Relaxed point defects in Li2TaNbO6 (R3)

Each is one defect in a periodic cell, named by the atoms that it adds and removes. Nearby atoms may have rearranged, and its site needn't be the most stable one. Unless it was free, the lattice is the bulk crystal's, which may come from another functional.

Nb in place of one Li atom (Li15Nb9O48Ta8, charge +4), loosely relaxed in r2SCAN:
80
Lattice="-5.1363 -8.8963 0 -10.2726 0 0 -5.1363 -2.9654 -9.2268" pbc="T T T"
Li -12.783 -7.387 -9.202
Li -7.759 -7.378 -9.204
Nb -15.398 -2.966 -9.22
Li -10.274 -3.032 -9.197
Ta -17.858 -10.266 -8.554
Ta -15.373 -6.083 -8.55
Ta -12.994 -10.333 -8.547
Ta -10.274 -5.931 -8.507
O -11.183 -10.656 -7.72
O -5.723 -4.353 -7.724
O -13.908 -2.781 -7.726
O -16.299 -10.547 -7.59
O -13.529 -8.845 -7.588
O -8.371 -8.842 -7.615
O -16.388 -7.299 -7.587
O -11.276 -7.28 -7.623
O -13.743 -6.124 -7.618
O -8.606 -6.13 -7.619
O -10.935 -4.388 -7.619
O -8.703 -2.835 -7.623
Li -10.272 -8.89 -7.008
Li -12.834 -4.453 -7.007
Li -7.71 -4.456 -7.012
Li -15.405 -8.899 -6.808
Nb -12.816 -7.423 -6.195
Nb -7.704 -7.388 -6.198
Nb -10.295 -2.977 -6.196
Nb -5.132 -2.962 -6.089
O -14.767 -10.326 -5.3
O -9.569 -10.315 -5.297
O -11.815 -8.776 -5.3
O -16.975 -8.734 -5.291
O -14.488 -7.628 -5.303
O -9.381 -7.592 -5.279
O -12.157 -5.87 -5.281
O -7.034 -5.84 -5.308
O -14.421 -4.346 -5.297
O -9.283 -4.323 -5.273
O -11.969 -3.171 -5.308
O -6.823 -3.132 -5.301
Li -12.881 -10.338 -4.651
Li -15.419 -5.99 -4.653
Li -10.275 -5.93 -4.65
Li -17.923 -10.365 -4.646
Ta -10.218 -8.833 -3.954
Ta -12.816 -4.521 -3.953
Ta -7.779 -4.433 -3.957
Ta -15.41 -8.897 -3.926
O -13.755 -9.105 -2.998
O -8.615 -9.081 -2.979
O -10.941 -7.364 -2.992
O -5.783 -7.358 -3.004
O -13.828 -5.793 -2.984
O -8.694 -5.792 -2.991
O -11.183 -4.639 -2.994
O -6.066 -4.596 -3.01
O -3.256 -2.952 -3.012
O -8.37 -2.922 -2.979
O -11.275 -1.329 -2.996
O -6.082 -1.348 -3.017
Li -12.865 -7.424 -2.379
Li -7.679 -7.429 -2.378
Li -10.272 -2.943 -2.381
Li -5.134 -2.966 -2.311
Nb -10.268 -5.93 -1.663
Nb -5.236 -5.787 -1.718
Nb -2.639 -1.64 -1.711
Nb -7.524 -1.463 -1.724
O -6.942 -8.854 -0.682
O -12.205 -8.835 -0.674
O -14.464 -7.343 -0.683
O -9.272 -7.294 -0.694
O -6.792 -6.159 -0.682
O -11.953 -6.115 -0.698
O -9.589 -4.378 -0.699
O -4.481 -4.384 -0.689
O -11.823 -2.81 -0.674
O -6.696 -2.819 -0.683
O -4.233 -1.685 -0.689
O -9.404 -1.59 -0.691

Nb in place of one Li atom (Li15Nb9O48Ta8, charge +2), loosely relaxed in r2SCAN:
80
Lattice="-5.1363 -8.8963 0 -10.2726 0 0 -5.1363 -2.9654 -9.2268" pbc="T T T"
Li -15.431 -11.808 -9.209
Li -5.199 -2.965 -9.172
Ta -12.824 -10.459 -8.602
Ta -17.974 -10.369 -8.531
Ta -15.442 -5.944 -8.548
Ta -10.305 -5.907 -8.414
O -13.774 -6.144 -7.654
O -13.841 -2.822 -7.651
O -16.324 -10.571 -7.611
O -11.188 -10.592 -7.64
O -13.509 -8.862 -7.642
O -8.37 -8.837 -7.628
O -16.405 -7.305 -7.613
O -11.256 -7.316 -7.626
O -8.625 -6.105 -7.591
O -5.823 -4.422 -7.636
O -8.72 -2.82 -7.62
O -10.996 -4.411 -7.534
Li -15.401 -8.934 -7.025
Li -10.265 -8.948 -7.026
Li -12.904 -4.464 -6.978
Li -7.701 -4.421 -6.986
Nb -12.903 -7.521 -6.3
Nb -7.639 -7.405 -6.243
Nb -5.131 -2.973 -6.245
Nb -10.27 -2.948 -6.22
O -12.145 -5.918 -5.372
O -14.382 -4.334 -5.358
O -14.733 -10.289 -5.294
O -9.624 -10.319 -5.326
O -16.989 -8.77 -5.275
O -11.866 -8.789 -5.282
O -14.521 -7.587 -5.306
O -9.369 -7.585 -5.315
O -7.021 -5.886 -5.278
O -9.243 -4.287 -5.278
O -11.917 -3.163 -5.302
O -6.793 -3.175 -5.316
Li -15.384 -5.911 -4.663
Li -12.863 -1.538 -4.66
Li -7.7 -1.519 -4.651
Li -10.239 -5.906 -4.625
Ta -12.765 -4.613 -4.061
Ta -15.408 -8.921 -3.965
Ta -10.234 -8.781 -4.045
Ta -7.719 -4.437 -3.942
O -3.198 -2.967 -3.173
O -11.155 -4.675 -3.055
O -13.728 -9.059 -3.011
O -8.655 -9.147 -3.038
O -10.931 -7.373 -3.015
O -5.819 -7.334 -3.03
O -13.827 -5.792 -3.022
O -8.653 -5.785 -3.002
O -5.971 -4.51 -3.023
O -8.346 -2.899 -3.009
O -6.069 -1.386 -2.996
O -11.195 -1.316 -2.981
Li -10.285 -3.023 -2.368
Li -7.757 -7.471 -2.329
Li -12.799 -7.384 -2.339
Nb -4.962 -2.778 -2.154
Nb -5.184 -6.041 -1.673
Nb -2.548 -1.556 -1.686
Nb -10.271 -5.915 -1.607
Nb -7.832 -1.413 -1.609
O -4.495 -4.275 -0.799
O -12.194 -8.831 -0.693
O -7.068 -8.79 -0.711
O -9.281 -7.262 -0.697
O -14.421 -7.244 -0.675
O -11.944 -6.139 -0.702
O -6.798 -6.081 -0.693
O -9.617 -4.36 -0.718
O -11.881 -2.892 -0.692
O -6.677 -2.776 -0.727
O -9.429 -1.656 -0.677
O -4.293 -1.62 -0.572
Li -2.595 -4.482 -0.011
Li -7.721 -4.442 -0.036

Nb in place of one Li atom (Li15Nb9O48Ta8, charge +3, atomic moments summing to 0.9 μB), loosely relaxed in r2SCAN:
80
Lattice="-5.1363 -8.8963 0 -10.2726 0 0 -5.1363 -2.9654 -9.2268" pbc="T T T"
Li -5.133 -2.993 -9.101
Ta -17.96 -10.373 -8.527
Ta -12.855 -10.37 -8.521
Ta -15.385 -5.92 -8.546
Ta -10.269 -5.946 -8.443
O -16.3 -10.552 -7.605
O -11.194 -10.576 -7.626
O -13.508 -8.839 -7.609
O -8.355 -8.84 -7.639
O -16.384 -7.277 -7.622
O -11.231 -7.301 -7.583
O -13.735 -6.127 -7.632
O -8.581 -6.093 -7.636
O -10.945 -4.407 -7.614
O -5.778 -4.4 -7.634
O -13.816 -2.817 -7.624
O -8.71 -2.83 -7.634
Li -15.396 -8.879 -7.006
Li -10.246 -8.937 -6.983
Li -12.875 -4.451 -6.972
Li -7.665 -4.408 -7.021
Nb -7.627 -7.395 -6.269
Nb -10.31 -2.912 -6.252
Nb -12.85 -7.435 -6.234
Nb -5.124 -2.952 -6.229
O -14.729 -10.321 -5.281
O -9.61 -10.292 -5.324
O -16.976 -8.765 -5.305
O -11.849 -8.74 -5.277
O -14.522 -7.614 -5.294
O -9.354 -7.567 -5.339
O -12.186 -5.868 -5.298
O -7.014 -5.873 -5.284
O -14.4 -4.302 -5.304
O -9.299 -4.319 -5.306
O -6.794 -3.177 -5.31
O -11.933 -3.149 -5.288
Li -7.728 -10.377 -4.655
Li -15.387 -5.916 -4.656
Li -12.794 -10.382 -4.647
Li -10.303 -5.919 -4.6
Ta -15.406 -8.889 -3.987
Ta -10.183 -8.763 -4.022
Ta -12.815 -4.509 -3.972
Ta -7.839 -4.452 -4.035
O -6.087 -1.315 -3.066
O -8.612 -9.084 -3.009
O -13.784 -9.047 -2.986
O -5.825 -7.364 -3.014
O -10.921 -7.335 -3.03
O -13.858 -5.777 -3.007
O -8.698 -5.778 -3.013
O -11.2 -4.624 -2.999
O -6.036 -4.572 -3
O -8.31 -2.908 -3.022
O -3.339 -2.931 -3.029
O -11.273 -1.364 -3.035
Li -12.781 -7.376 -2.362
Li -7.757 -7.384 -2.332
Li -10.239 -3.008 -2.337
Nb -5.25 -2.961 -2.247
Nb -5.142 -6.098 -1.607
Nb -10.273 -5.924 -1.592
Nb -7.779 -1.395 -1.637
Nb -2.429 -1.439 -1.646
O -4.519 -4.38 -0.768
O -4.276 -1.763 -0.81
O -12.14 -8.848 -0.686
O -7.033 -8.841 -0.668
O -14.407 -7.339 -0.658
O -9.257 -7.272 -0.69
O -11.956 -6.151 -0.708
O -6.804 -6.131 -0.69
O -9.609 -4.374 -0.701
O -11.849 -2.83 -0.69
O -6.677 -2.828 -0.692
O -9.405 -1.672 -0.701
Li -12.845 -4.46 -0.051
Li -10.242 -8.906 -0.035
Li -7.719 -4.459 -0.008

Nb in place of one Li atom (Li15Nb9O48Ta8), loosely relaxed in r2SCAN:
80
Lattice="-5.1363 -8.8963 0 -10.2726 0 0 -5.1363 -2.9654 -9.2268" pbc="T T T"
Li -12.884 -7.468 -9.195
Li -17.954 -7.425 -9.211
Li -15.406 -11.798 -9.132
Ta -12.802 -10.458 -8.598
Ta -15.38 -5.849 -8.638
Ta -17.956 -10.399 -8.548
Ta -10.324 -5.945 -8.399
O -16.391 -7.279 -7.654
O -5.811 -4.389 -7.652
O -16.3 -10.581 -7.615
O -11.17 -10.577 -7.635
O -13.501 -8.863 -7.641
O -8.337 -8.866 -7.642
O -13.777 -6.156 -7.628
O -8.595 -6.111 -7.61
O -13.805 -2.845 -7.646
O -8.706 -2.816 -7.6
O -11.22 -7.353 -7.543
O -10.977 -4.436 -7.493
Li -15.391 -8.899 -6.997
Li -10.225 -8.941 -6.979
Li -12.882 -4.487 -6.954
Li -7.687 -4.434 -6.984
Nb -12.901 -7.485 -6.282
Nb -7.567 -7.394 -6.297
Nb -5.118 -2.962 -6.25
Nb -10.258 -2.939 -6.207
O -9.579 -10.297 -5.375
O -9.341 -7.57 -5.374
O -14.399 -4.335 -5.354
O -14.727 -10.306 -5.265
O -16.965 -8.766 -5.307
O -11.846 -8.757 -5.303
O -14.527 -7.61 -5.299
O -12.184 -5.885 -5.344
O -6.987 -5.874 -5.279
O -9.24 -4.304 -5.28
O -11.918 -3.15 -5.298
O -6.779 -3.174 -5.318
Li -12.793 -10.374 -4.629
Li -15.363 -5.946 -4.624
Li -10.269 -5.901 -4.648
Li -12.832 -1.506 -4.634
Ta -10.186 -8.751 -4.079
Ta -12.801 -4.534 -4.013
Ta -7.715 -4.454 -3.951
Ta -15.392 -8.913 -3.907
O -3.275 -2.927 -3.188
O -6.07 -1.322 -3.199
O -8.606 -9.059 -3.055
O -10.926 -7.342 -3.058
O -13.763 -9.049 -2.983
O -5.801 -7.314 -3.015
O -13.836 -5.797 -3.028
O -8.659 -5.796 -3.01
O -11.176 -4.632 -3.037
O -6.015 -4.514 -2.952
O -8.322 -2.912 -3.029
O -11.247 -1.319 -2.988
Li -12.799 -7.413 -2.358
Li -7.699 -7.459 -2.312
Li -10.243 -2.931 -2.331
Nb -5.158 -2.752 -2.044
Nb -2.649 -1.572 -1.71
Nb -7.568 -1.465 -1.682
Nb -5.126 -6.003 -1.621
Nb -10.272 -5.925 -1.619
O -12.111 -8.831 -0.697
O -7.101 -8.807 -0.7
O -14.407 -7.299 -0.675
O -9.286 -7.257 -0.683
O -11.95 -6.147 -0.721
O -6.78 -6.108 -0.68
O -9.617 -4.399 -0.711
O -4.421 -4.355 -0.74
O -11.886 -2.854 -0.708
O -9.356 -1.728 -0.689
O -6.725 -2.94 -0.53
O -4.345 -1.593 -0.533
Li -10.295 -0.062 -0.062

Nb in place of one Li atom (Li15Nb9O48Ta8, charge +1, atomic moments summing to 0.9 μB), loosely relaxed in r2SCAN:
80
Lattice="-5.1363 -8.8963 0 -10.2726 0 0 -5.1363 -2.9654 -9.2268" pbc="T T T"
Li -15.417 -11.797 -9.164
Li -12.871 -7.437 -9.223
Li -5.189 -2.996 -9.224
Ta -12.816 -10.456 -8.6
Ta -15.416 -5.897 -8.593
Ta -17.968 -10.384 -8.538
Ta -10.316 -5.927 -8.405
O -16.313 -10.575 -7.613
O -11.18 -10.588 -7.641
O -13.508 -8.861 -7.642
O -8.356 -8.853 -7.633
O -16.398 -7.285 -7.636
O -11.238 -7.334 -7.579
O -13.776 -6.148 -7.647
O -8.608 -6.107 -7.604
O -5.816 -4.403 -7.647
O -13.823 -2.835 -7.647
O -8.716 -2.815 -7.607
O -10.985 -4.428 -7.506
Li -15.398 -8.917 -7.019
Li -10.251 -8.947 -7.009
Li -12.896 -4.481 -6.966
Li -7.697 -4.422 -6.978
Nb -12.906 -7.5 -6.288
Nb -7.61 -7.396 -6.27
Nb -5.126 -2.965 -6.246
Nb -10.267 -2.939 -6.21
O -9.606 -10.304 -5.35
O -12.172 -5.899 -5.358
O -14.395 -4.335 -5.357
O -14.733 -10.297 -5.272
O -16.984 -8.765 -5.293
O -11.86 -8.772 -5.294
O -14.529 -7.6 -5.302
O -9.358 -7.57 -5.346
O -7.004 -5.876 -5.281
O -9.242 -4.294 -5.277
O -11.921 -3.155 -5.298
O -6.787 -3.174 -5.318
Li -15.375 -5.931 -4.643
Li -10.259 -5.898 -4.64
Li -12.86 -1.519 -4.646
Li -7.679 -1.497 -4.639
Ta -10.215 -8.764 -4.061
Ta -12.79 -4.569 -4.034
Ta -15.413 -8.914 -3.933
Ta -7.718 -4.449 -3.946
O -3.248 -2.949 -3.182
O -6.09 -1.335 -3.097
O -8.636 -9.1 -3.046
O -13.772 -9.04 -2.978
O -10.934 -7.352 -3.039
O -5.817 -7.317 -3.022
O -13.835 -5.797 -3.028
O -8.659 -5.792 -3.008
O -11.169 -4.649 -3.046
O -5.996 -4.507 -2.983
O -8.332 -2.906 -3.018
O -11.236 -1.318 -2.988
Li -10.27 -2.979 -2.357
Li -7.733 -7.468 -2.32
Li -12.808 -7.397 -2.348
Nb -5.065 -2.763 -2.099
Nb -2.606 -1.569 -1.697
Nb -5.154 -6.018 -1.641
Nb -10.276 -5.918 -1.615
Nb -7.725 -1.439 -1.635
O -4.446 -4.323 -0.77
O -12.148 -8.839 -0.693
O -7.095 -8.802 -0.705
O -14.414 -7.277 -0.674
O -9.287 -7.257 -0.69
O -11.95 -6.145 -0.71
O -6.788 -6.093 -0.682
O -9.619 -4.378 -0.719
O -11.889 -2.873 -0.7
O -9.406 -1.689 -0.696
O -6.699 -2.864 -0.618
O -4.331 -1.603 -0.555
Li -12.85 -4.476 -0.002
